Relaxed structures: P42/mnm ZnF2(100) on P-3m1 HfSe2(0001)

4 cells of ZnF2(100) on 5 of HfSe2(0001), with [001] along [1-100]; the film is strained by +3.8% and +0.2% in the plane and −2.8% along its normal. The learned potential PET-MAD placed the film on the substrate, for up to three pairs of terminations. DFT then relaxed up to 6 Å on each side of the interface, with the rest of the substrate held and the rest of the film rigid, and the same atoms of each slab alone.

The interface (64 F, 20 Hf, 40 Se and 32 Zn atoms), relaxed in r2SCAN+rVV10:
156
Lattice="0 6.5034 0 -9.3869 -3.2517 0 0 0 56" pbc="T T F"
Se -7.512 -2.169 6.931
Se -5.635 1.083 6.931
Se -1.88 1.083 6.931
Se -3.757 4.334 6.931
Se -0.003 4.334 6.931
Hf -7.514 -0.006 8.485
Hf -3.759 -0.006 8.485
Hf -5.636 3.245 8.485
Hf -1.881 3.245 8.485
Hf -0.004 6.497 8.485
Se -5.634 -1.082 10.036
Se -7.511 2.17 10.036
Se -3.756 2.17 10.036
Se -0.002 2.17 10.036
Se -1.879 5.422 10.036
Se -7.51 -2.168 13.143
Se -5.632 1.084 13.143
Se -1.877 1.084 13.143
Se -3.755 4.336 13.143
Se 0 4.336 13.143
Hf -7.51 0 14.698
Hf -3.755 0 14.698
Hf 0 0 14.698
Hf -5.632 3.252 14.698
Hf -1.877 3.252 14.698
Se -5.632 -1.084 16.253
Se -7.51 2.168 16.253
Se -3.755 2.168 16.253
Se 0 2.168 16.253
Se -1.877 5.419 16.253
Se -7.51 -2.168 19.333
Se -5.632 1.084 19.333
Se -1.877 1.084 19.333
Se -3.755 4.336 19.333
Se 0 4.336 19.333
Hf -7.51 0 20.888
Hf -3.755 0 20.888
Hf 0 0 20.888
Hf -5.632 3.252 20.888
Hf -1.877 3.252 20.888
Se -5.632 -1.084 22.443
Se -7.51 2.168 22.443
Se -3.755 2.168 22.443
Se 0 2.168 22.443
Se -1.877 5.419 22.443
Se -7.499 -2.15 25.539
Se -9.382 1.076 25.545
Se -5.628 1.079 25.548
Se -1.876 1.093 25.54
Se -3.748 4.344 25.547
Hf -9.376 -3.247 27.081
Hf -7.507 0.002 27.117
Hf -3.748 0.006 27.107
Hf -5.624 3.25 27.094
Hf -1.874 3.249 27.108
Se -7.509 2.18 28.627
Se -1.857 5.427 28.637
Se -9.384 -1.087 28.682
Se -5.619 -1.084 28.677
Se -3.757 2.172 28.661
F -7.172 0.562 31.202
F -2.465 0.586 31.19
F -7.173 3.818 31.198
F -2.486 3.808 31.205
Zn -6.531 -1.062 32.078
Zn -6.541 2.191 32.092
Zn -1.83 2.196 32.1
Zn -1.855 5.448 32.07
F -5.422 0.572 32.894
F -0.734 0.56 32.901
F -5.426 3.815 32.896
F -0.728 3.823 32.891
F -7.854 -1.061 33.542
F -3.168 -1.057 33.535
F -7.855 2.193 33.55
F -3.161 2.192 33.551
Zn -8.826 -2.685 34.392
Zn -8.825 0.566 34.388
Zn -4.133 0.568 34.391
Zn -4.131 3.819 34.388
F -5.072 -1.059 35.257
F -5.073 2.194 35.259
F -0.378 2.195 35.259
F -0.375 5.442 35.264
F -7.404 0.565 35.77
F -2.712 0.565 35.772
F -7.405 3.818 35.772
F -2.711 3.819 35.77
Zn -6.487 -1.061 36.657
Zn -6.487 2.191 36.657
Zn -1.794 2.191 36.657
Zn -1.794 5.443 36.657
F -5.587 0.571 37.57
F -0.894 0.571 37.57
F -5.587 3.822 37.57
F -0.894 3.822 37.57
F -7.933 -1.054 38.018
F -3.24 -1.054 38.018
F -7.933 2.198 38.018
F -3.24 2.198 38.018
Zn -8.834 -2.687 38.931
Zn -8.834 0.565 38.931
Zn -4.141 0.565 38.931
Zn -4.141 3.817 38.931
F -5.038 -1.068 39.848
F -5.038 2.184 39.848
F -0.344 2.184 39.848
F -0.344 5.436 39.848
F -7.385 0.559 40.291
F -2.691 0.559 40.291
F -7.385 3.81 40.291
F -2.691 3.81 40.291
Zn -6.487 -1.061 41.207
Zn -6.487 2.191 41.207
Zn -1.794 2.191 41.207
Zn -1.794 5.443 41.207
F -5.587 0.571 42.12
F -0.894 0.571 42.12
F -5.587 3.822 42.12
F -0.894 3.822 42.12
F -7.933 -1.054 42.569
F -3.24 -1.054 42.569
F -7.933 2.198 42.569
F -3.24 2.198 42.569
Zn -8.834 -2.687 43.482
Zn -8.834 0.565 43.482
Zn -4.141 0.565 43.482
Zn -4.141 3.817 43.482
F -5.05 -1.062 44.383
F -5.05 2.189 44.383
F -0.356 2.189 44.383
F -0.356 5.441 44.383
F -7.398 0.567 44.858
F -2.704 0.567 44.858
F -7.398 3.819 44.858
F -2.704 3.819 44.858
Zn -6.486 -1.06 45.761
Zn -6.486 2.192 45.761
Zn -1.792 2.192 45.761
Zn -1.792 5.444 45.761
F -5.55 0.565 46.649
F -0.857 0.565 46.649
F -5.55 3.817 46.649
F -0.857 3.817 46.649
F -7.832 -1.055 47.2
F -3.138 -1.055 47.2
F -7.832 2.197 47.2
F -3.138 2.197 47.2
Zn -8.886 -2.708 48.091
Zn -8.886 0.544 48.091
Zn -4.193 0.544 48.091
Zn -4.193 3.796 48.091
F -4.742 -1.088 49.03
F -4.742 2.164 49.03
F -0.048 2.164 49.03
F -0.048 5.416 49.03

The strained slab of P42/mnm ZnF2(100) alone (64 F and 32 Zn atoms), relaxed in r2SCAN+rVV10:
96
Lattice="0 6.5034 0 -9.3869 -3.2517 0 0 0 32" pbc="T T F"
F -7.082 0.413 7.048
F -7.082 3.665 7.048
F -2.393 0.699 7.051
F -2.393 3.951 7.051
Zn -6.557 -1.182 7.989
Zn -6.557 2.07 7.989
Zn -1.864 2.297 7.992
Zn -1.863 5.549 7.992
F -0.771 0.532 8.87
F -5.463 0.601 8.871
F -0.771 3.783 8.87
F -5.463 3.853 8.872
F -7.891 -1.096 9.435
F -3.198 -1.026 9.438
F -7.89 2.155 9.437
F -3.199 2.225 9.438
Zn -8.833 -2.713 10.323
Zn -8.833 0.539 10.323
Zn -4.14 0.592 10.325
Zn -4.139 3.844 10.324
F -5.052 -1.042 11.219
F -5.052 2.21 11.22
F -0.358 2.175 11.219
F -0.358 5.426 11.219
F -7.393 0.561 11.688
F -2.701 0.571 11.691
F -7.394 3.813 11.689
F -2.7 3.822 11.69
Zn -6.487 -1.06 12.591
Zn -6.487 2.191 12.591
Zn -1.794 2.191 12.591
Zn -1.794 5.443 12.591
F -5.587 0.571 13.504
F -0.894 0.571 13.504
F -5.587 3.823 13.504
F -0.894 3.823 13.504
F -7.933 -1.054 13.953
F -3.24 -1.054 13.953
F -7.933 2.198 13.953
F -3.24 2.198 13.953
Zn -8.834 -2.686 14.866
Zn -8.834 0.566 14.866
Zn -4.141 0.566 14.866
Zn -4.141 3.817 14.866
F -5.038 -1.067 15.783
F -5.038 2.184 15.783
F -0.344 2.184 15.783
F -0.344 5.436 15.783
F -7.385 0.559 16.225
F -2.691 0.559 16.225
F -7.385 3.811 16.225
F -2.691 3.811 16.225
Zn -6.487 -1.06 17.141
Zn -6.487 2.191 17.141
Zn -1.794 2.191 17.141
Zn -1.794 5.443 17.141
F -5.587 0.571 18.055
F -0.894 0.571 18.055
F -5.587 3.823 18.055
F -0.894 3.823 18.055
F -7.933 -1.054 18.503
F -3.24 -1.054 18.503
F -7.933 2.198 18.503
F -3.24 2.198 18.503
Zn -8.834 -2.686 19.416
Zn -8.834 0.566 19.416
Zn -4.141 0.566 19.416
Zn -4.141 3.817 19.416
F -5.05 -1.062 20.318
F -5.05 2.19 20.318
F -0.356 2.19 20.318
F -0.356 5.441 20.318
F -7.398 0.568 20.792
F -2.704 0.568 20.792
F -7.398 3.819 20.792
F -2.704 3.819 20.792
Zn -6.486 -1.059 21.695
Zn -6.486 2.192 21.695
Zn -1.792 2.192 21.695
Zn -1.792 5.444 21.695
F -5.55 0.565 22.583
F -0.857 0.565 22.583
F -5.55 3.817 22.583
F -0.857 3.817 22.583
F -7.832 -1.055 23.134
F -3.138 -1.055 23.134
F -7.832 2.197 23.134
F -3.138 2.197 23.134
Zn -8.886 -2.707 24.025
Zn -8.886 0.544 24.025
Zn -4.193 0.544 24.025
Zn -4.193 3.796 24.025
F -4.742 -1.087 24.964
F -4.742 2.164 24.964
F -0.048 2.164 24.964
F -0.048 5.416 24.964
